Relaxed surfaces of Ca2NBr (R-3m)

Miller indices refer to the conventional cell with roughly a = 3.7 Å, c = 20.6 Å. A slab's termination, or an adsorbate's site, needn't be the most stable one. Unless it was free, the lattice is the bulk crystal's, which may come from another functional.

A (0001) slab (4 Br, 8 Ca and 4 N atoms), relaxed in r2SCAN:
16
Lattice="3.701 0 0 0 6.4104 0 0 0 28.7413" pbc="T T F"
Br 0 0.086 7.666
Ca 1.851 5.426 9.675
Ca 0 2.069 9.78
N 0 4.259 10.9
N 1.851 1.08 10.988
Ca 1.851 3.231 12.128
Ca 0 6.39 12.176
Br 0 2.144 14.37
Br 1.851 5.334 14.371
Ca 1.851 1.089 16.565
Ca 0 4.248 16.613
N 1.851 3.22 17.841
N 0 6.398 17.753
Ca 1.851 5.41 18.961
Ca 0 2.053 19.066
Br 1.851 0.982 21.075

A (0001) slab (2 Br, 4 Ca and 2 N atoms), relaxed in r2SCAN with the first 3 atoms held:
8
Lattice="3.701 0 0 -1.8505 3.2052 0 0 0 26.523" pbc="T T F"
N 1.851 1.068 10.94
Ca 0 0 12.152
Br 0 2.137 14.371
Br 0 0 7.627
Ca 0 2.137 9.491
Ca 1.851 1.068 16.482
N 0 0 17.784
Ca 0 2.137 18.918

A (10-14) slab (6 Br, 12 Ca and 6 N atoms), relaxed in r2SCAN:
24
Lattice="3.701 0 0 0 8.0828 0 0 0 29.1548" pbc="T T F"
Br 1.851 2.92 7.448
Ca 0 5.498 7.641
N 1.851 6.937 7.996
Ca 0 0.489 8.058
Ca 1.851 7.135 10.308
N 0 0.675 10.505
Br 0 4.639 10.471
Ca 1.851 2.244 10.723
Ca 0 0.778 12.944
N 1.851 2.355 13.213
Br 1.851 6.381 13.231
Ca 0 3.939 13.482
Ca 1.851 2.449 15.673
Br 0 0.007 15.924
N 0 4.033 15.942
Ca 1.851 5.611 16.211
Ca 0 4.144 18.432
Br 1.851 1.749 18.684
N 1.851 5.713 18.65
Ca 0 7.336 18.846
Ca 1.851 5.899 21.096
N 0 7.534 21.159
Ca 1.851 0.89 21.513
Br 0 3.468 21.707

A (10-17) slab (14 Br, 28 Ca and 14 N atoms), relaxed in r2SCAN:
56
Lattice="7.4021 0 0 -1.8505 10.1489 0 0 0 30.1869" pbc="T T F"
Br 5.551 9.691 7.311
Ca -0.071 7.718 8.5
Ca 3.772 7.719 8.5
N 1.849 6.212 8.837
Ca 0.004 4.685 8.917
Ca 3.697 4.691 8.927
N 5.553 6.149 8.922
Br 1.871 2.285 9.439
Br 5.529 2.281 9.442
Ca -0.001 0.071 10.464
Ca 3.702 0.103 10.599
N 0.004 8.645 10.766
N 3.697 8.644 10.766
Ca 1.85 7.047 11.012
Ca 5.552 7.017 11.071
Br 0.007 4.683 11.873
Br 3.694 4.688 11.883
Ca 1.844 2.442 12.72
Ca 5.558 2.445 12.714
N 3.701 0.848 12.895
N -0.001 0.851 12.891
Ca -0.016 9.405 13.07
Ca 3.716 9.405 13.075
Br 1.85 7.088 14.037
Br 5.552 7.086 14.054
Ca 0.003 4.788 14.947
Ca 3.698 4.788 14.946
N 1.85 3.19 15.096
N 5.552 3.194 15.091
Ca -0.003 1.596 15.24
Ca 3.704 1.597 15.241
Br -0.001 9.448 16.133
Br 3.702 9.446 16.15
Ca 1.835 7.129 17.112
Ca 5.567 7.129 17.117
N 0.001 5.534 17.296
N 3.701 5.537 17.292
Ca 1.845 3.94 17.473
Ca 5.558 3.942 17.467
Br -0.007 1.702 18.314
Br 3.708 1.697 18.304
Ca 0 9.517 19.115
Ca 3.702 9.486 19.175
N 1.854 7.89 19.421
N 5.548 7.888 19.421
Ca 3.7 6.281 19.587
Ca 0.001 6.313 19.723
Br 1.873 4.104 20.745
Br 5.531 4.099 20.748
N 1.849 0.235 21.265
N 5.553 0.173 21.349
Ca -0.004 1.699 21.27
Ca 3.705 1.694 21.26
Ca 1.779 8.814 21.686
Ca 5.623 8.815 21.687
Br 0 6.843 22.876

A (1 0 -1 10) slab (7 Br, 14 Ca and 7 N atoms), relaxed in r2SCAN:
28
Lattice="3.701 0 0 0 12.6971 0 0 0 26.2964" pbc="T T F"
Ca 0 2.415 7.712
Br 0 6.877 7.81
N 1.851 0.986 8.202
Ca 0 12.168 8.527
Ca 1.851 5.255 9.28
Br 1.851 9.971 9.513
N 0 3.616 9.737
Ca 1.851 2.135 10.278
Ca 0 7.914 10.885
N 1.851 6.36 11.428
Br 0 12.66 11.441
Ca 0 4.845 11.879
Ca 1.851 10.571 12.711
Br 1.851 2.697 13.148
N 0 9.046 13.148
Ca 1.851 7.52 13.585
Ca 0 0.549 14.417
Br 0 5.432 14.855
N 1.851 11.731 14.869
Ca 0 10.177 15.411
Ca 1.851 3.259 16.019
N 0 1.778 16.559
Br 1.851 8.121 16.784
Ca 1.851 0.139 17.017
Ca 0 5.923 17.77
N 1.851 4.408 18.095
Br 0 11.214 18.486
Ca 0 2.979 18.585
